Relaxed surfaces of MnTi2O6 (C2/m)

Miller indices refer to the conventional cell with roughly a = 10.1 Å, b = 3.8 Å, c = 11.3 Å, beta = 112.0°. A slab's termination, or an adsorbate's site, needn't be the most stable one. Unless it was free, the lattice is the bulk crystal's, which may come from another functional.

A (20-3) slab with H2O added as an adsorbate (H2Mn12O73Ti24), relaxed in r2SCAN+U with the first 36 atoms held:
111
Lattice="7.5167 0 0 -1.8792 15.1789 0 0 0 24.0158" pbc="T T F"
O 1.875 2.242 6.096
O 5.635 2.242 6.095
O 5.634 12.178 6.15
O -0.003 7.131 6.167
O 3.755 7.131 6.166
O 1.875 12.178 6.15
O -0.003 4.343 6.847
O 3.755 4.343 6.846
O 1.876 9.12 6.819
O 5.634 9.12 6.818
O -0.004 14.291 6.766
O 3.755 14.291 6.766
Ti 1.876 3.828 7.047
Ti 5.634 3.828 7.047
Mn -0.004 8.715 6.964
Mn 3.755 8.715 6.964
Ti 1.875 13.787 7.02
Ti 5.633 13.787 7.02
O -0.004 0.589 7.44
O 3.755 0.59 7.438
Ti 1.876 1.017 7.446
Ti 5.635 1.017 7.446
O -0.003 10.561 7.478
O 3.755 10.561 7.478
Ti 1.876 10.98 7.537
Ti 5.634 10.981 7.536
O 1.876 5.733 7.616
O 5.634 5.733 7.616
Mn -0.004 6.094 7.636
Mn 3.754 6.094 7.637
O 1.877 2.75 8.489
O 5.633 2.75 8.489
O -0.004 7.787 8.452
O 3.755 7.787 8.451
O 1.876 12.815 8.528
O 5.633 12.814 8.527
O 5.634 0.467 9.525
O 1.876 0.467 9.57
O -0.004 5.636 9.58
O 3.757 5.635 9.578
O 1.871 10.607 9.585
O 5.643 10.608 9.584
Mn 1.873 12.312 10.342
Ti 1.875 2.158 10.433
Ti 5.633 2.218 10.438
Mn 5.637 12.297 10.361
O 3.753 12.646 10.431
O -0.003 2.624 10.485
O 3.753 2.624 10.485
Ti -0.011 7.374 10.503
Ti 3.767 7.371 10.499
O 1.878 7.835 10.513
O 5.637 7.836 10.504
O -0.001 12.641 10.466
O 1.875 4.128 11.032
O 5.633 4.112 11.032
O 1.88 14.079 11.009
O 5.63 14.079 11.001
Ti 3.759 14.538 11.018
Ti 0.009 4.507 11.071
Ti 3.742 4.507 11.071
O 0.003 9.271 11.089
O 3.758 9.274 11.06
Mn 1.884 9.607 11.131
Mn 5.635 9.628 11.143
Ti -0.007 14.506 11.161
O 5.631 1.114 11.939
O 1.889 11.318 11.916
O 5.623 11.307 11.924
O 1.876 1.142 11.977
O -0.017 6.276 11.993
O 3.765 6.277 11.991
O -0.007 3.997 13.031
O 3.753 3.999 13.032
O 1.913 9.1 12.999
O 5.622 9.097 12.981
O -0.026 14.127 13.091
O 3.783 14.148 13.053
Ti 1.85 11.091 13.828
Mn 1.872 0.614 13.888
Mn 5.636 0.653 13.88
O -0.008 1.014 13.911
O 3.757 1.006 13.912
O 1.87 6.194 14.039
Ti 5.637 10.967 13.965
O 3.75 11.324 14.023
O 0 11.356 13.987
Ti -0.03 5.717 14.063
Ti 3.767 5.712 14.065
O 5.625 6.162 14.097
Ti 1.877 8.08 14.446
Ti 0.007 2.904 14.469
Ti 3.742 2.899 14.467
Ti 5.63 8.16 14.499
Mn 3.785 13.208 14.534
O 1.917 12.828 14.57
O 1.875 2.415 14.679
O 5.632 2.407 14.676
O 5.598 12.786 14.675
O 0.003 7.642 14.757
O 3.733 7.654 14.771
Mn -0.013 13.173 14.796
O 3.76 14.779 15.346
O 0 4.518 15.416
O 3.741 4.513 15.416
O 5.663 9.746 15.368
O 1.777 9.795 15.432
O -0.006 14.847 15.398
H 1.121 10.073 16.086
O 0.065 12.425 16.438
H 0.172 13.13 17.092

A (20-3) slab with H2O added as an adsorbate (H2Mn12O73Ti24), relaxed in r2SCAN+U with the first 36 atoms held:
111
Lattice="7.5167 0 0 -1.8792 15.1789 0 0 0 24.0158" pbc="T T F"
O 1.875 2.242 6.096
O 5.635 2.242 6.095
O 5.634 12.178 6.15
O -0.003 7.131 6.167
O 3.755 7.131 6.166
O 1.875 12.178 6.15
O -0.003 4.343 6.847
O 3.755 4.343 6.846
O 1.876 9.12 6.819
O 5.634 9.12 6.818
O -0.004 14.291 6.766
O 3.755 14.291 6.766
Ti 1.876 3.828 7.047
Ti 5.634 3.828 7.047
Mn -0.004 8.715 6.964
Mn 3.755 8.715 6.964
Ti 1.875 13.787 7.02
Ti 5.633 13.787 7.02
O -0.004 0.589 7.44
O 3.755 0.59 7.438
Ti 1.876 1.017 7.446
Ti 5.635 1.017 7.446
O -0.003 10.561 7.478
O 3.755 10.561 7.478
Ti 1.876 10.98 7.537
Ti 5.634 10.981 7.536
O 1.876 5.733 7.616
O 5.634 5.733 7.616
Mn -0.004 6.094 7.636
Mn 3.754 6.094 7.637
O 1.877 2.75 8.489
O 5.633 2.75 8.489
O -0.004 7.787 8.452
O 3.755 7.787 8.451
O 1.876 12.815 8.528
O 5.633 12.814 8.527
O 5.633 0.467 9.531
O 1.878 0.459 9.558
O -0.005 5.633 9.581
O 3.756 5.633 9.581
O 1.871 10.61 9.577
O 5.64 10.61 9.579
Ti 1.875 2.193 10.444
Ti 5.633 2.217 10.442
Mn 1.875 12.3 10.356
Mn 5.636 12.299 10.358
O 3.755 12.653 10.429
O -0.003 2.624 10.49
O 3.753 2.624 10.494
Ti -0.005 7.383 10.501
Ti 3.756 7.38 10.498
O 1.875 7.833 10.504
O 5.635 7.834 10.507
O -0.003 12.645 10.456
O 1.875 4.118 11.032
O 5.633 4.115 11.035
O 1.877 14.08 11.023
O 5.635 14.081 11.016
Ti 3.756 14.537 11.022
Ti 0.001 4.522 11.08
Ti 3.749 4.523 11.084
O -0.003 9.274 11.077
O 3.755 9.275 11.053
Mn 1.879 9.62 11.131
Mn 5.631 9.624 11.135
Ti -0.003 14.527 11.084
O 5.634 1.114 11.943
O 1.894 11.307 11.907
O 5.616 11.31 11.911
O 1.873 1.113 11.962
O -0.006 6.279 11.993
O 3.751 6.283 11.993
O -0.001 4.007 13.032
O 3.748 4.012 13.036
O 1.897 9.106 12.979
O 5.616 9.109 12.981
O -0.011 14.12 13.129
O 3.77 14.148 13.07
Mn 1.874 0.639 13.904
Mn 5.635 0.662 13.89
O -0.005 1.021 13.921
O 3.755 1.021 13.916
Ti 1.873 10.982 13.907
Ti 5.643 10.973 13.93
O -0.004 11.405 13.929
O 3.758 11.368 13.999
Ti -0.009 5.749 14.07
Ti 3.748 5.749 14.078
O 1.872 6.193 14.088
O 5.626 6.189 14.085
Ti 0.001 2.931 14.475
Ti 3.748 2.929 14.475
Ti 1.868 8.176 14.507
Ti 5.627 8.168 14.502
Mn 3.759 13.215 14.551
O 1.875 2.421 14.682
O 5.632 2.417 14.675
O 1.902 12.8 14.685
O 5.61 12.787 14.744
Mn 0.004 13.198 14.685
O -0.01 7.657 14.758
O 3.747 7.673 14.779
O -0.011 4.526 15.42
O 3.752 4.525 15.424
O 1.802 9.814 15.354
O 5.678 9.797 15.358
O -0.004 14.828 15.396
O 3.753 14.794 15.358
H 0.515 11.427 16.503
O 0.045 12.277 16.555
H -0.867 12.043 16.779

A (20-3) slab with H2O added as an adsorbate (H2Mn12O73Ti24), relaxed in r2SCAN+U with the first 36 atoms held:
111
Lattice="7.5167 0 0 -1.8792 15.1789 0 0 0 24.0158" pbc="T T F"
O 1.875 2.242 6.096
O 5.635 2.242 6.095
O 5.634 12.178 6.15
O -0.003 7.131 6.167
O 3.755 7.131 6.166
O 1.875 12.178 6.15
O -0.003 4.343 6.847
O 3.755 4.343 6.846
O 1.876 9.12 6.819
O 5.634 9.12 6.818
O -0.004 14.291 6.766
O 3.755 14.291 6.766
Ti 1.876 3.828 7.047
Ti 5.634 3.828 7.047
Mn -0.004 8.715 6.964
Mn 3.755 8.715 6.964
Ti 1.875 13.787 7.02
Ti 5.633 13.787 7.02
O -0.004 0.589 7.44
O 3.755 0.59 7.438
Ti 1.876 1.017 7.446
Ti 5.635 1.017 7.446
O -0.003 10.561 7.478
O 3.755 10.561 7.478
Ti 1.876 10.98 7.537
Ti 5.634 10.981 7.536
O 1.876 5.733 7.616
O 5.634 5.733 7.616
Mn -0.004 6.094 7.636
Mn 3.754 6.094 7.637
O 1.877 2.75 8.489
O 5.633 2.75 8.489
O -0.004 7.787 8.452
O 3.755 7.787 8.451
O 1.876 12.815 8.528
O 5.633 12.814 8.527
O 5.633 0.466 9.531
O 1.878 0.46 9.558
O -0.005 5.633 9.581
O 3.756 5.632 9.581
O 1.871 10.61 9.577
O 5.639 10.61 9.578
Ti 1.875 2.192 10.444
Ti 5.633 2.217 10.443
Mn 1.875 12.3 10.356
Mn 5.635 12.299 10.357
O 3.755 12.653 10.429
O -0.002 2.624 10.49
O 3.753 2.623 10.494
Ti -0.005 7.382 10.501
Ti 3.755 7.379 10.498
O 1.875 7.832 10.504
O 5.634 7.833 10.506
O -0.003 12.645 10.455
O 1.875 4.117 11.033
O 5.633 4.114 11.035
O 1.876 14.08 11.023
O 5.634 14.081 11.017
Ti 3.756 14.537 11.023
Ti 0.002 4.521 11.081
Ti 3.749 4.522 11.084
O -0.003 9.274 11.075
O 3.755 9.275 11.054
Mn 1.879 9.62 11.131
Mn 5.631 9.623 11.134
Ti -0.004 14.526 11.085
O 5.635 1.114 11.944
O 1.893 11.307 11.906
O 5.617 11.309 11.909
O 1.873 1.113 11.963
O -0.005 6.28 11.993
O 3.752 6.282 11.993
O -0.001 4.007 13.032
O 3.75 4.012 13.036
O 1.893 9.107 12.98
O 5.62 9.109 12.979
O -0.01 14.121 13.129
O 3.766 14.148 13.07
Mn 1.874 0.64 13.904
Mn 5.634 0.661 13.891
O -0.005 1.02 13.922
O 3.755 1.021 13.917
Ti 1.871 10.981 13.909
Ti 5.644 10.975 13.926
O -0.003 11.405 13.929
O 3.757 11.367 13.997
Ti -0.007 5.749 14.071
Ti 3.75 5.749 14.077
O 1.873 6.192 14.089
O 5.628 6.189 14.086
Ti 0.001 2.93 14.474
Ti 3.748 2.929 14.475
Ti 1.87 8.175 14.507
Ti 5.631 8.17 14.503
Mn 3.758 13.213 14.55
O 1.875 2.421 14.681
O 5.632 2.416 14.676
O 1.903 12.797 14.692
O 5.609 12.791 14.734
Mn 0.005 13.198 14.685
O -0.007 7.657 14.759
O 3.75 7.673 14.777
O -0.009 4.526 15.421
O 3.754 4.525 15.424
O 1.802 9.813 15.355
O 5.682 9.799 15.355
O 0 14.828 15.396
O 3.753 14.792 15.358
H 0.579 11.456 16.477
O 0.038 12.262 16.545
H -0.859 11.95 16.728

A (20-3) slab with H2O added as an adsorbate (H2Mn12O73Ti24), relaxed in r2SCAN+U with the first 36 atoms held:
111
Lattice="7.5167 0 0 -1.8792 15.1789 0 0 0 24.0158" pbc="T T F"
O 1.875 2.242 6.096
O 5.635 2.242 6.095
O 5.634 12.178 6.15
O -0.003 7.131 6.167
O 3.755 7.131 6.166
O 1.875 12.178 6.15
O -0.003 4.343 6.847
O 3.755 4.343 6.846
O 1.876 9.12 6.819
O 5.634 9.12 6.818
O -0.004 14.291 6.766
O 3.755 14.291 6.766
Ti 1.876 3.828 7.047
Ti 5.634 3.828 7.047
Mn -0.004 8.715 6.964
Mn 3.755 8.715 6.964
Ti 1.875 13.787 7.02
Ti 5.633 13.787 7.02
O -0.004 0.589 7.44
O 3.755 0.59 7.438
Ti 1.876 1.017 7.446
Ti 5.635 1.017 7.446
O -0.003 10.561 7.478
O 3.755 10.561 7.478
Ti 1.876 10.98 7.537
Ti 5.634 10.981 7.536
O 1.876 5.733 7.616
O 5.634 5.733 7.616
Mn -0.004 6.094 7.636
Mn 3.754 6.094 7.637
O 1.877 2.75 8.489
O 5.633 2.75 8.489
O -0.004 7.787 8.452
O 3.755 7.787 8.451
O 1.876 12.815 8.528
O 5.633 12.814 8.527
O 1.871 0.469 9.512
O 5.639 0.469 9.512
O -0.003 5.63 9.607
O 3.755 5.638 9.58
O 1.876 10.607 9.586
O 5.634 10.61 9.587
Ti 1.874 2.232 10.428
Ti 5.635 2.232 10.428
Mn 1.875 12.29 10.366
Mn 5.634 12.292 10.366
O -0.004 12.643 10.434
O 3.755 12.642 10.436
O -0.004 2.622 10.509
O 3.755 2.645 10.466
Ti -0.004 7.37 10.502
Ti 3.755 7.397 10.504
O 1.874 7.838 10.519
O 5.636 7.839 10.517
O 1.874 4.116 11.048
O 5.636 4.116 11.048
O 1.876 14.085 10.991
O 5.634 14.09 10.996
Ti -0.002 14.533 10.991
Ti 3.753 14.533 10.991
Ti 3.755 4.537 11.079
O -0.004 9.278 11.074
O 3.755 9.28 11.08
Ti -0.004 4.526 11.153
Mn 1.869 9.63 11.152
Mn 5.64 9.63 11.151
O 1.915 1.102 11.913
O 5.594 1.102 11.912
O 1.872 11.319 11.931
O 5.637 11.318 11.931
O -0.004 6.285 12.011
O 3.755 6.287 11.993
O 3.755 4.012 13.02
O 1.87 9.125 12.995
O 5.64 9.121 12.993
O -0.003 3.999 13.098
O -0.003 14.136 13.055
O 3.754 14.136 13.055
Mn 1.869 0.67 13.82
Mn 5.64 0.671 13.82
O -0.004 1.047 13.772
O 3.755 1.008 13.89
Ti 1.876 10.962 13.986
Ti 5.633 10.955 13.981
O -0.004 11.399 14.049
O 3.754 11.401 14.043
Ti -0.003 5.701 14.098
Ti 3.754 5.738 14.076
O 1.875 6.165 14.098
O 5.634 6.164 14.099
Ti 3.755 2.924 14.448
Ti 1.868 8.145 14.499
Ti 5.642 8.142 14.498
O 1.89 2.405 14.633
O 5.619 2.404 14.634
Ti -0.004 2.888 14.628
Mn -0.01 13.238 14.557
Mn 3.76 13.238 14.556
O 3.755 7.647 14.748
O 1.876 12.839 14.717
O 5.633 12.825 14.714
O -0.003 7.653 14.758
O -0.056 14.849 15.341
O 3.805 14.848 15.34
O 3.754 4.498 15.417
O 1.879 9.769 15.365
O 5.629 9.766 15.364
O -0.003 4.528 15.484
H 0.755 1.048 16.413
H 6.753 1.053 16.415
O -0.003 1.656 16.484

A (20-3) slab with NH3 added as an adsorbate (H3Mn12NO72Ti24), relaxed in r2SCAN+U with the first 36 atoms held:
112
Lattice="7.5167 0 0 -1.8792 15.1789 0 0 0 24.0158" pbc="T T F"
O 1.875 2.242 6.096
O 5.635 2.242 6.095
O 5.634 12.178 6.15
O -0.003 7.131 6.167
O 3.755 7.131 6.166
O 1.875 12.178 6.15
O -0.003 4.343 6.847
O 3.755 4.343 6.846
O 1.876 9.12 6.819
O 5.634 9.12 6.818
O -0.004 14.291 6.766
O 3.755 14.291 6.766
Ti 1.876 3.828 7.047
Ti 5.634 3.828 7.047
Mn -0.004 8.715 6.964
Mn 3.755 8.715 6.964
Ti 1.875 13.787 7.02
Ti 5.633 13.787 7.02
O -0.004 0.589 7.44
O 3.755 0.59 7.438
Ti 1.876 1.017 7.446
Ti 5.635 1.017 7.446
O -0.003 10.561 7.478
O 3.755 10.561 7.478
Ti 1.876 10.98 7.537
Ti 5.634 10.981 7.536
O 1.876 5.733 7.616
O 5.634 5.733 7.616
Mn -0.004 6.094 7.636
Mn 3.754 6.094 7.637
O 1.877 2.75 8.489
O 5.633 2.75 8.489
O -0.004 7.787 8.452
O 3.755 7.787 8.451
O 1.876 12.815 8.528
O 5.633 12.814 8.527
O 1.879 0.469 9.517
O 5.631 0.469 9.515
O -0.004 5.637 9.576
O 3.757 5.631 9.604
O 1.875 10.61 9.585
O 5.635 10.608 9.585
Ti 1.879 2.227 10.433
Ti 5.631 2.229 10.432
Mn 1.875 12.292 10.366
Mn 5.634 12.291 10.365
O -0.004 12.642 10.438
O 3.754 12.642 10.434
O -0.004 2.636 10.475
O 3.756 2.624 10.507
Ti -0.004 7.398 10.501
Ti 3.754 7.37 10.499
O 1.876 7.838 10.512
O 5.633 7.839 10.513
O 1.878 4.116 11.039
O 5.632 4.115 11.045
O 1.875 14.088 10.996
O 5.634 14.085 10.994
Ti -0.005 14.533 10.998
Ti 3.755 14.532 10.994
Ti -0.003 4.534 11.07
O -0.004 9.278 11.08
O 3.754 9.279 11.068
Mn 1.882 9.628 11.148
Mn 5.626 9.628 11.148
Ti 3.754 4.528 11.152
O 1.858 1.101 11.923
O 5.653 1.099 11.921
O 1.878 11.315 11.93
O 5.629 11.316 11.93
O -0.004 6.285 11.99
O 3.753 6.29 12.006
O 0.005 4.014 13.009
O 1.884 9.113 12.989
O 5.624 9.116 12.99
O 3.752 4.007 13.089
O -0.002 14.131 13.056
O 3.753 14.129 13.056
Mn 1.877 0.654 13.844
Mn 5.634 0.656 13.836
O 3.755 1.028 13.843
O -0.002 0.997 13.885
Ti 1.872 10.943 13.977
Ti 5.633 10.947 13.98
O -0.006 11.377 14.036
O 3.753 11.38 14.046
Ti -0.005 5.736 14.067
Ti 3.754 5.693 14.097
O 1.874 6.158 14.097
O 5.634 6.159 14.093
Ti -0.001 2.919 14.429
Ti 1.884 8.134 14.493
Ti 5.625 8.136 14.493
O 1.856 2.4 14.633
O 5.656 2.404 14.614
Ti 3.754 2.871 14.616
Mn -0.005 13.219 14.55
Mn 3.749 13.218 14.552
O -0.005 7.637 14.748
O 1.872 12.811 14.708
O 5.633 12.817 14.71
O 3.754 7.646 14.759
O 0.018 14.814 15.343
O 3.725 14.822 15.345
O -0.009 4.487 15.41
O 1.869 9.753 15.364
O 5.637 9.754 15.365
O 3.755 4.531 15.484
H 4.387 1.022 16.526
N 3.808 1.856 16.617
H 2.886 1.547 16.902
H 4.195 2.449 17.342

A (20-3) slab with NH3 added as an adsorbate (H3Mn12NO72Ti24), relaxed in r2SCAN+U with the first 36 atoms held:
112
Lattice="7.5167 0 0 -1.8792 15.1789 0 0 0 24.0158" pbc="T T F"
O 1.875 2.242 6.096
O 5.635 2.242 6.095
O 5.634 12.178 6.15
O -0.003 7.131 6.167
O 3.755 7.131 6.166
O 1.875 12.178 6.15
O -0.003 4.343 6.847
O 3.755 4.343 6.846
O 1.876 9.12 6.819
O 5.634 9.12 6.818
O -0.004 14.291 6.766
O 3.755 14.291 6.766
Ti 1.876 3.828 7.047
Ti 5.634 3.828 7.047
Mn -0.004 8.715 6.964
Mn 3.755 8.715 6.964
Ti 1.875 13.787 7.02
Ti 5.633 13.787 7.02
O -0.004 0.589 7.44
O 3.755 0.59 7.438
Ti 1.876 1.017 7.446
Ti 5.635 1.017 7.446
O -0.003 10.561 7.478
O 3.755 10.561 7.478
Ti 1.876 10.98 7.537
Ti 5.634 10.981 7.536
O 1.876 5.733 7.616
O 5.634 5.733 7.616
Mn -0.004 6.094 7.636
Mn 3.754 6.094 7.637
O 1.877 2.75 8.489
O 5.633 2.75 8.489
O -0.004 7.787 8.452
O 3.755 7.787 8.451
O 1.876 12.815 8.528
O 5.633 12.814 8.527
O 1.878 0.466 9.528
O 5.632 0.465 9.528
O -0.001 5.635 9.568
O 3.753 5.636 9.568
O 1.875 10.602 9.603
O 5.635 10.611 9.586
Ti 1.875 2.21 10.438
Ti 5.634 2.209 10.437
Mn 1.876 12.283 10.368
Mn 5.634 12.296 10.367
O -0.004 12.645 10.442
O 3.755 12.645 10.445
O -0.003 2.622 10.476
O 3.755 2.622 10.479
Ti -0.002 7.398 10.492
Ti 3.753 7.398 10.493
O 1.875 7.833 10.536
O 5.633 7.843 10.507
O 1.876 4.117 11.021
O 5.634 4.116 11.014
O 1.876 14.087 11.007
O 5.634 14.086 11.005
Ti 0 14.531 11.02
Ti 3.752 14.531 11.021
Ti -0.004 4.522 11.056
Ti 3.756 4.521 11.056
O -0.004 9.274 11.088
O 3.754 9.274 11.087
Mn 5.634 9.634 11.15
Mn 1.874 9.623 11.201
O 1.874 1.112 11.941
O 5.637 1.114 11.941
O 1.874 11.319 11.937
O 5.637 11.318 11.932
O -0.016 6.268 11.973
O 3.766 6.268 11.974
O -0.008 3.987 13.009
O 3.762 3.988 13.009
O 5.633 9.12 12.977
O 1.874 9.121 13.051
O -0.004 14.144 13.067
O 3.755 14.148 13.068
Mn 1.875 0.657 13.884
Mn 5.635 0.66 13.886
O -0.004 1.024 13.91
O 3.755 1.025 13.906
Ti 0 5.744 14.014
Ti 3.751 5.743 14.014
O 5.634 6.147 14.04
O 1.875 6.176 14.017
Ti 1.877 10.918 13.987
Ti 5.634 10.951 13.981
O -0.002 11.365 14.05
O 3.754 11.366 14.043
Ti -0.002 2.932 14.461
Ti 3.756 2.933 14.463
Ti 5.633 8.133 14.467
Ti 1.877 8.115 14.647
Mn 0.006 13.211 14.551
Mn 3.746 13.212 14.551
O 1.876 2.412 14.672
O 5.635 2.42 14.68
O -0.027 7.626 14.736
O 3.779 7.624 14.733
O 1.877 12.811 14.703
O 5.634 12.806 14.698
O 0.026 4.533 15.4
O 3.72 4.535 15.403
O 5.632 9.735 15.363
O 1.88 9.787 15.419
O -0.003 14.798 15.353
O 3.755 14.799 15.353
H 2.075 6.313 16.803
N 1.897 7.314 16.762
H 1.013 7.493 17.224
H 2.623 7.783 17.29

A (20-3) slab with NH3 added as an adsorbate (H3Mn12NO72Ti24), relaxed in r2SCAN+U with the first 36 atoms held:
112
Lattice="7.5167 0 0 -1.8792 15.1789 0 0 0 24.0158" pbc="T T F"
O 1.875 2.242 6.096
O 5.635 2.242 6.095
O 5.634 12.178 6.15
O -0.003 7.131 6.167
O 3.755 7.131 6.166
O 1.875 12.178 6.15
O -0.003 4.343 6.847
O 3.755 4.343 6.846
O 1.876 9.12 6.819
O 5.634 9.12 6.818
O -0.004 14.291 6.766
O 3.755 14.291 6.766
Ti 1.876 3.828 7.047
Ti 5.634 3.828 7.047
Mn -0.004 8.715 6.964
Mn 3.755 8.715 6.964
Ti 1.875 13.787 7.02
Ti 5.633 13.787 7.02
O -0.004 0.589 7.44
O 3.755 0.59 7.438
Ti 1.876 1.017 7.446
Ti 5.635 1.017 7.446
O -0.003 10.561 7.478
O 3.755 10.561 7.478
Ti 1.876 10.98 7.537
Ti 5.634 10.981 7.536
O 1.876 5.733 7.616
O 5.634 5.733 7.616
Mn -0.004 6.094 7.636
Mn 3.754 6.094 7.637
O 1.877 2.75 8.489
O 5.633 2.75 8.489
O -0.004 7.787 8.452
O 3.755 7.787 8.451
O 1.876 12.815 8.528
O 5.633 12.814 8.527
O 5.632 0.466 9.529
O 1.877 0.469 9.57
O -0.006 5.636 9.58
O 3.757 5.635 9.579
O 1.867 10.606 9.585
O 5.644 10.607 9.582
Mn 1.873 12.313 10.341
Ti 1.874 2.152 10.433
Ti 5.632 2.217 10.442
Mn 5.637 12.298 10.358
O 3.753 12.648 10.427
O -0.006 2.622 10.485
O 3.753 2.623 10.488
Ti -0.015 7.373 10.504
Ti 3.762 7.369 10.499
O 1.874 7.834 10.515
O 5.634 7.835 10.504
O -0.001 12.641 10.468
O 1.874 4.131 11.027
O 5.632 4.11 11.035
O 1.882 14.077 11.016
O 5.629 14.078 11.002
Ti 3.759 14.538 11.021
Ti 0.008 4.505 11.069
Ti 3.739 4.506 11.071
O 0 9.269 11.097
O 3.754 9.272 11.058
Mn 1.882 9.606 11.13
Mn 5.63 9.627 11.139
Ti -0.008 14.506 11.174
O 5.631 1.108 11.946
O 1.898 11.318 11.91
O 5.612 11.306 11.917
O 1.874 1.149 11.98
O -0.021 6.276 11.994
O 3.76 6.278 11.993
O -0.004 3.999 13.029
O 3.744 4.003 13.032
O 1.913 9.11 13.011
O 5.613 9.097 12.982
O -0.028 14.134 13.083
O 3.792 14.14 13.071
Ti 1.851 11.089 13.822
Mn 1.871 0.608 13.9
Mn 5.635 0.651 13.891
O -0.01 1.012 13.925
O 3.757 1.005 13.92
Ti 5.644 10.967 13.949
O -0.003 11.37 13.926
O 1.863 6.213 14.046
O 3.755 11.342 14.007
Ti -0.035 5.725 14.06
Ti 3.757 5.722 14.065
O 5.617 6.171 14.095
Ti 0.007 2.908 14.467
Ti 3.738 2.902 14.466
Ti 1.866 8.1 14.469
Ti 5.621 8.165 14.502
O 1.916 12.815 14.622
Mn 3.785 13.204 14.554
O 1.873 2.417 14.685
O 5.63 2.411 14.676
O -0.009 7.648 14.759
O 3.727 7.666 14.785
O 5.609 12.764 14.754
Mn -0.013 13.152 14.816
O -0.006 4.522 15.412
O 3.734 4.518 15.414
O 1.742 9.829 15.429
O 5.67 9.765 15.363
O -0.002 14.838 15.409
O 3.758 14.78 15.363
H 1.104 10.222 16.053
N 0.129 12.327 16.519
H -0.787 12.351 16.965
H 0.733 12.924 17.081

A (20-3) slab with NH3 added as an adsorbate (H3Mn12NO72Ti24), relaxed in r2SCAN+U with the first 36 atoms held:
112
Lattice="7.5167 0 0 -1.8792 15.1789 0 0 0 24.0158" pbc="T T F"
O 1.875 2.242 6.096
O 5.635 2.242 6.095
O 5.634 12.178 6.15
O -0.003 7.131 6.167
O 3.755 7.131 6.166
O 1.875 12.178 6.15
O -0.003 4.343 6.847
O 3.755 4.343 6.846
O 1.876 9.12 6.819
O 5.634 9.12 6.818
O -0.004 14.291 6.766
O 3.755 14.291 6.766
Ti 1.876 3.828 7.047
Ti 5.634 3.828 7.047
Mn -0.004 8.715 6.964
Mn 3.755 8.715 6.964
Ti 1.875 13.787 7.02
Ti 5.633 13.787 7.02
O -0.004 0.589 7.44
O 3.755 0.59 7.438
Ti 1.876 1.017 7.446
Ti 5.635 1.017 7.446
O -0.003 10.561 7.478
O 3.755 10.561 7.478
Ti 1.876 10.98 7.537
Ti 5.634 10.981 7.536
O 1.876 5.733 7.616
O 5.634 5.733 7.616
Mn -0.004 6.094 7.636
Mn 3.754 6.094 7.637
O 1.877 2.75 8.489
O 5.633 2.75 8.489
O -0.004 7.787 8.452
O 3.755 7.787 8.451
O 1.876 12.815 8.528
O 5.633 12.814 8.527
O 5.633 0.467 9.528
O 1.876 0.462 9.561
O -0.006 5.634 9.579
O 3.757 5.633 9.579
O 1.873 10.61 9.579
O 5.638 10.609 9.579
Ti 1.875 2.186 10.44
Ti 5.634 2.218 10.441
Mn 1.874 12.298 10.359
Mn 5.636 12.297 10.359
O 3.755 12.648 10.433
O -0.003 2.623 10.488
O 3.753 2.622 10.491
Ti -0.004 7.381 10.5
Ti 3.756 7.379 10.498
O 1.876 7.832 10.504
O 5.634 7.832 10.507
O -0.004 12.644 10.455
O 1.875 4.12 11.027
O 5.633 4.113 11.033
O 1.877 14.08 11.016
O 5.632 14.08 11.012
Ti 3.755 14.535 11.016
Ti 0.003 4.519 11.075
Ti 3.747 4.519 11.077
O -0.003 9.273 11.071
O 3.755 9.274 11.059
Mn 1.878 9.62 11.133
Mn 5.632 9.623 11.135
Ti -0.004 14.52 11.095
O 5.635 1.112 11.943
O 1.885 11.306 11.914
O 5.625 11.307 11.915
O 1.873 1.122 11.966
O -0.004 6.277 11.993
O 3.753 6.278 11.992
O -0.001 3.999 13.027
O 3.75 4.003 13.029
O 1.886 9.103 12.978
O 5.627 9.104 12.978
O -0.009 14.119 13.106
O 3.76 14.144 13.06
Mn 1.874 0.63 13.89
Mn 5.634 0.653 13.885
O -0.006 1.008 13.92
O 3.756 1.009 13.914
Ti 1.873 10.965 13.925
Ti 5.643 10.961 13.937
O -0.002 11.39 13.974
O 3.756 11.357 13.999
Ti -0.005 5.736 14.067
Ti 3.753 5.736 14.07
O 1.875 6.174 14.087
O 5.631 6.172 14.083
Ti 0.002 2.919 14.466
Ti 3.747 2.919 14.465
Ti 1.872 8.157 14.497
Ti 5.632 8.154 14.495
Mn 3.757 13.205 14.535
O 1.875 2.412 14.675
O 5.633 2.405 14.673
O 1.908 12.79 14.701
O 5.605 12.788 14.716
Mn -0.002 13.19 14.692
O -0.006 7.643 14.757
O 3.752 7.654 14.766
O -0.009 4.51 15.419
O 3.756 4.51 15.42
O 1.829 9.783 15.357
O 5.669 9.775 15.357
O -0.001 14.833 15.396
O 3.753 14.78 15.357
H 0.339 11.45 16.607
N 0.038 12.421 16.603
H -0.884 12.49 17.018
H 0.693 12.982 17.136
